Relaxed structures: Pm-3m PrHg(100) on P-4m2 InGaAs2(001) [zincblende (100)]

5 cells of PrHg(100) on 4 of InGaAs2(001), with [02-1] along [010]; the film is strained by −3.5% and −3.5% in the plane and +6.2% along its normal. The learned potential PET-MAD placed the film on the substrate, for up to three pairs of terminations. DFT then relaxed up to 6 Å on each side of the interface, with the rest of the substrate held and the rest of the film rigid, and the same atoms of each slab alone.

The interface (32 As, 16 Ga, 20 Hg, 16 In and 20 Pr atoms), relaxed in r2SCAN+rVV10:
104
Lattice="0 8.2574 0 -8.2574 0 0 0 0 51.2" pbc="T T F"
Ga -6.193 2.06 6.63
Ga -2.064 6.188 6.63
As -2.068 0.227 6.661
As -2.066 3.893 6.662
As -6.197 4.356 6.661
As -6.195 8.022 6.662
In -4.131 4.124 8.349
In -0.003 8.253 8.349
In -0.003 4.122 8.352
In -4.131 8.251 8.352
As -4.124 2.06 9.971
As -0.003 2.058 9.97
As -8.253 6.189 9.971
As -4.132 6.186 9.97
Ga -6.193 2.064 11.324
Ga -2.064 2.064 11.324
Ga -6.193 6.193 11.324
Ga -2.064 6.193 11.324
As -6.193 0 12.687
As -2.064 0 12.687
As -6.193 4.129 12.687
As -2.064 4.129 12.687
In -4.129 0 14.288
In 0 0 14.288
In -4.129 4.129 14.288
In 0 4.129 14.288
As -4.129 2.064 15.89
As 0 2.064 15.89
As -4.129 6.193 15.89
As 0 6.193 15.89
Ga -6.193 2.064 17.253
Ga -2.064 2.064 17.253
Ga -6.193 6.193 17.253
Ga -2.064 6.193 17.253
As -6.193 0 18.616
As -2.064 0 18.616
As -6.193 4.129 18.616
As -2.064 4.129 18.616
In -4.129 0 20.217
In 0 0 20.217
In -4.129 4.129 20.217
In 0 4.129 20.217
As -4.129 2.064 21.819
As 0 2.064 21.819
As -4.129 6.193 21.819
As 0 6.193 21.819
Ga -6.193 2.064 23.182
Ga -2.064 2.064 23.182
Ga -6.193 6.193 23.182
Ga -2.064 6.193 23.182
As -6.198 4.123 24.52
As -2.075 4.122 24.502
As -6.235 0.002 24.6
As -2.039 0.027 24.592
In -0.028 4.005 26.089
In -4.113 4.305 26.093
In -4.138 0.138 26.178
In -0.011 0.072 26.312
As -0.213 6.036 27.726
As -4.267 2.292 27.801
As -3.847 6.27 27.878
As -8.174 2.17 28.029
Pr -6.213 4.554 28.92
Ga -5.799 7.553 28.924
Ga -3.216 0.716 29.395
Pr -2.016 3.756 29.421
Pr -0.409 7.913 29.924
Pr -5.912 1.803 30.322
Pr -3.754 6.596 30.934
Hg -4.405 3.83 32.046
Hg -1.031 5.561 32.047
Hg -2.887 1.171 32.116
Hg -0.087 2.574 32.1
Hg -6.483 7.434 32.185
Pr -6.836 4.814 33.895
Pr -0.603 8.219 34.069
Pr -5.498 1.549 34.191
Pr -2.169 3.416 34.296
Pr -3.818 6.663 34.416
Hg -2.973 0.828 36.209
Hg -7.927 2.479 36.209
Hg -4.624 4.131 36.209
Hg -1.321 5.782 36.209
Hg -6.276 7.434 36.209
Pr -0.495 0.002 38.241
Pr -5.45 1.653 38.241
Pr -2.147 3.305 38.241
Pr -7.101 4.956 38.241
Pr -3.799 6.608 38.241
Hg -2.967 0.831 40.354
Hg -7.921 2.483 40.354
Hg -4.618 4.134 40.354
Hg -1.315 5.786 40.354
Hg -6.27 7.437 40.354
Pr -5.447 1.647 42.43
Pr -2.144 3.299 42.43
Pr -7.098 4.95 42.43
Pr -3.795 6.602 42.43
Pr -0.492 8.253 42.43
Hg -2.97 0.822 44.348
Hg -7.925 2.474 44.348
Hg -4.622 4.125 44.348
Hg -1.319 5.777 44.348
Hg -6.273 7.428 44.348

The strained slab of Pm-3m PrHg(100) alone (20 Hg and 20 Pr atoms), relaxed in r2SCAN+rVV10:
40
Lattice="0 8.2574 0 -8.2574 0 0 0 0 28" pbc="T T F"
Pr -0.567 0.008 7.257
Pr -5.522 1.659 7.257
Pr -2.219 3.311 7.257
Pr -7.173 4.962 7.257
Pr -3.87 6.614 7.257
Hg -3.045 0.835 9.07
Hg -7.999 2.486 9.07
Hg -4.696 4.138 9.07
Hg -1.393 5.79 9.07
Hg -6.348 7.441 9.07
Pr -0.568 0.01 11.102
Pr -5.522 1.662 11.102
Pr -2.219 3.313 11.102
Pr -7.174 4.965 11.102
Pr -3.871 6.616 11.102
Hg -3.045 0.837 13.057
Hg -8 2.488 13.057
Hg -4.697 4.14 13.057
Hg -1.394 5.791 13.057
Hg -6.348 7.443 13.057
Pr -0.568 0.011 15.089
Pr -5.522 1.663 15.089
Pr -2.219 3.314 15.089
Pr -7.174 4.965 15.089
Pr -3.871 6.617 15.089
Hg -3.039 0.84 17.201
Hg -7.994 2.492 17.201
Hg -4.691 4.143 17.201
Hg -1.388 5.795 17.201
Hg -6.342 7.446 17.201
Pr -0.565 0.005 19.278
Pr -5.519 1.656 19.278
Pr -2.216 3.308 19.278
Pr -7.171 4.959 19.278
Pr -3.868 6.611 19.278
Hg -3.043 0.831 21.196
Hg -7.997 2.483 21.196
Hg -4.694 4.134 21.196
Hg -1.391 5.786 21.196
Hg -6.346 7.437 21.196

The interface (32 As, 16 Ga, 20 Hg, 16 In and 20 Pr atoms), relaxed in r2SCAN+rVV10:
104
Lattice="0 8.2574 0 -8.2574 0 0 0 0 51.2" pbc="T T F"
In 0 0.005 6.711
In -4.129 4.133 6.711
As -4.127 1.664 6.963
As 0.001 2.473 6.961
As -8.255 5.793 6.963
As -4.128 6.602 6.961
Ga -6.194 2.063 8.412
Ga -2.065 2.064 8.412
Ga -6.193 6.193 8.412
Ga -2.065 6.191 8.412
As -6.18 4.128 9.808
As -2.076 4.127 9.809
As -6.205 8.255 9.809
As -2.051 8.256 9.808
In -4.129 0 11.406
In 0 0 11.406
In -4.129 4.129 11.406
In 0 4.129 11.406
As -4.129 2.064 13.008
As 0 2.064 13.008
As -4.129 6.193 13.008
As 0 6.193 13.008
Ga -6.193 2.064 14.371
Ga -2.064 2.064 14.371
Ga -6.193 6.193 14.371
Ga -2.064 6.193 14.371
As -6.193 0 15.734
As -2.064 0 15.734
As -6.193 4.129 15.734
As -2.064 4.129 15.734
In -4.129 0 17.335
In 0 0 17.335
In -4.129 4.129 17.335
In 0 4.129 17.335
As -4.129 2.064 18.937
As 0 2.064 18.937
As -4.129 6.193 18.937
As 0 6.193 18.937
Ga -6.193 2.064 20.3
Ga -2.064 2.064 20.3
Ga -6.193 6.193 20.3
Ga -2.064 6.193 20.3
As -6.193 0 21.663
As -2.064 0 21.663
As -6.193 4.129 21.663
As -2.064 4.129 21.663
In -4.129 0 23.264
In 0 0 23.264
In -4.129 4.129 23.264
In 0 4.129 23.264
As -4.117 2.063 24.849
As -0.02 2.063 24.844
As -4.082 6.204 24.898
As -0.038 6.185 24.897
Ga -6.202 2.068 26.169
Ga -6.188 6.201 26.202
Ga -2.064 2.059 26.254
Ga -2.058 6.197 26.397
As -6.512 0.12 27.624
As -5.896 4.017 27.621
As -2.06 0.072 27.847
As -2.074 4.057 27.809
In -7.933 5.346 28.633
In -4.476 7.035 28.64
Pr -4.026 1.949 29.225
Pr -0.185 2.2 29.316
Pr -2.099 6.119 30.257
Pr -5.383 4.602 30.594
Pr -7.046 7.778 30.561
Hg -2.681 3.402 31.886
Hg -1.461 0.569 32
Hg -4.358 7.377 32.045
Hg -6.135 2.027 32.142
Hg -8.059 5.009 32.062
Pr -0.319 2.768 34.107
Pr -5.291 4.65 34.137
Pr -2.089 6.153 34.134
Pr -7.11 7.67 34.111
Pr -3.796 1.307 34.153
Hg -1.244 0.387 36.122
Hg -6.198 2.038 36.122
Hg -2.895 3.69 36.122
Hg -7.85 5.341 36.122
Hg -4.547 6.993 36.122
Pr -3.721 1.213 38.154
Pr -0.418 2.864 38.154
Pr -5.372 4.516 38.154
Pr -2.07 6.167 38.154
Pr -7.024 7.819 38.154
Hg -1.238 0.39 40.267
Hg -6.192 2.042 40.267
Hg -2.889 3.693 40.267
Hg -7.844 5.345 40.267
Hg -4.541 6.996 40.267
Pr -3.718 1.206 42.343
Pr -0.415 2.858 42.343
Pr -5.369 4.509 42.343
Pr -2.066 6.161 42.343
Pr -7.021 7.812 42.343
Hg -1.242 0.381 44.261
Hg -6.196 2.033 44.261
Hg -2.893 3.684 44.261
Hg -7.847 5.336 44.261
Hg -4.544 6.987 44.261

The interface (32 As, 16 Ga, 20 Hg, 16 In and 20 Pr atoms), relaxed in r2SCAN+rVV10:
104
Lattice="0 8.2574 0 -8.2574 0 0 0 0 51.2" pbc="T T F"
As -2.068 0.227 6.697
Ga -6.193 2.06 6.666
As -2.066 3.893 6.699
As -6.197 4.356 6.697
Ga -2.064 6.188 6.666
As -6.195 8.022 6.699
In -4.131 4.124 8.386
In -0.003 4.122 8.389
In -4.131 8.251 8.389
In -0.003 8.253 8.386
As -4.124 2.06 10.007
As -0.003 2.058 10.006
As -8.253 6.189 10.007
As -4.132 6.186 10.006
Ga -6.193 2.064 11.36
Ga -2.064 2.064 11.36
Ga -6.193 6.193 11.36
Ga -2.064 6.193 11.36
As -6.193 0 12.723
As -2.064 0 12.723
As -6.193 4.129 12.723
As -2.064 4.129 12.723
In -4.129 0 14.324
In 0 0 14.324
In -4.129 4.129 14.324
In 0 4.129 14.324
As -4.129 2.064 15.926
As 0 2.064 15.926
As -4.129 6.193 15.926
As 0 6.193 15.926
Ga -6.193 2.064 17.289
Ga -2.064 2.064 17.289
Ga -6.193 6.193 17.289
Ga -2.064 6.193 17.289
As -6.193 0 18.652
As -2.064 0 18.652
As -6.193 4.129 18.652
As -2.064 4.129 18.652
In -4.129 0 20.254
In 0 0 20.254
In -4.129 4.129 20.254
In 0 4.129 20.254
As -4.129 2.064 21.855
As 0 2.064 21.855
As -4.129 6.193 21.855
As 0 6.193 21.855
Ga -6.193 2.064 23.218
Ga -2.064 2.064 23.218
Ga -6.193 6.193 23.218
Ga -2.064 6.193 23.218
As -6.148 4.136 24.56
As -2.107 4.128 24.561
As -6.19 8.251 24.62
As -2.082 8.256 24.622
In -8.255 4.115 26.065
In -0.009 0.002 26.235
In -4.129 4.163 26.234
In -4.14 8.251 26.282
As -7.994 2.131 27.749
As -0.236 6.109 27.751
As -4.036 2.114 27.905
As -4.221 6.165 27.971
Ga -1.864 2.87 28.769
Ga -6.387 5.366 28.826
Hg -6.008 2.775 29.738
Hg -2.157 5.459 29.725
Hg -3.913 0.112 30.127
Hg -7.484 7.22 30.317
Hg -0.69 1.308 30.499
Pr -8.13 4.243 31.584
Pr -4.808 5.764 31.553
Pr -3.326 2.754 31.667
Pr -1.682 7.487 32.446
Pr -6.445 0.842 32.453
Hg -0.819 2 33.963
Hg -5.734 3.579 33.961
Hg -2.353 4.815 33.995
Hg -7.267 6.403 33.966
Hg -4.036 0.095 34.237
Pr -6.519 0.904 36.074
Pr -3.216 2.556 36.074
Pr -8.171 4.207 36.074
Pr -4.868 5.859 36.074
Pr -1.565 7.51 36.074
Hg -4.042 0.079 38.106
Hg -0.739 1.73 38.106
Hg -5.693 3.382 38.106
Hg -2.39 5.033 38.106
Hg -7.345 6.685 38.106
Pr -6.519 0.902 40.209
Pr -3.216 2.554 40.209
Pr -8.17 4.205 40.209
Pr -4.867 5.856 40.209
Pr -1.564 7.508 40.209
Hg -4.036 0.074 42.389
Hg -0.734 1.725 42.389
Hg -5.688 3.377 42.389
Hg -2.385 5.028 42.389
Hg -7.339 6.68 42.389
Pr -6.517 0.894 44.354
Pr -3.214 2.546 44.354
Pr -8.168 4.197 44.354
Pr -4.865 5.849 44.354
Pr -1.562 7.5 44.354

The strained slab of Pm-3m PrHg(100) alone (20 Hg and 20 Pr atoms), relaxed in r2SCAN+rVV10:
40
Lattice="0 8.2574 0 -8.2574 0 0 0 0 28" pbc="T T F"
Hg -4.031 0.081 6.938
Hg -0.728 1.733 6.938
Hg -5.682 3.384 6.938
Hg -2.379 5.036 6.938
Hg -7.334 6.687 6.938
Pr -6.508 0.907 8.851
Pr -3.205 2.558 8.851
Pr -8.159 4.21 8.851
Pr -4.857 5.861 8.851
Pr -1.554 7.513 8.851
Hg -4.031 0.083 10.876
Hg -0.728 1.735 10.876
Hg -5.683 3.386 10.876
Hg -2.38 5.038 10.876
Hg -7.334 6.689 10.876
Pr -6.509 0.909 12.915
Pr -3.206 2.561 12.915
Pr -8.161 4.212 12.915
Pr -4.858 5.864 12.915
Pr -1.555 7.515 12.915
Hg -4.032 0.084 14.947
Hg -0.729 1.735 14.947
Hg -5.684 3.387 14.947
Hg -2.381 5.038 14.947
Hg -7.335 6.69 14.947
Pr -6.509 0.907 17.05
Pr -3.206 2.558 17.05
Pr -8.161 4.21 17.05
Pr -4.857 5.861 17.05
Pr -1.555 7.513 17.05
Hg -4.027 0.079 19.23
Hg -0.724 1.73 19.23
Hg -5.678 3.382 19.23
Hg -2.375 5.033 19.23
Hg -7.33 6.685 19.23
Pr -6.507 0.899 21.196
Pr -3.204 2.551 21.196
Pr -8.158 4.202 21.196
Pr -4.855 5.854 21.196
Pr -1.552 7.505 21.196
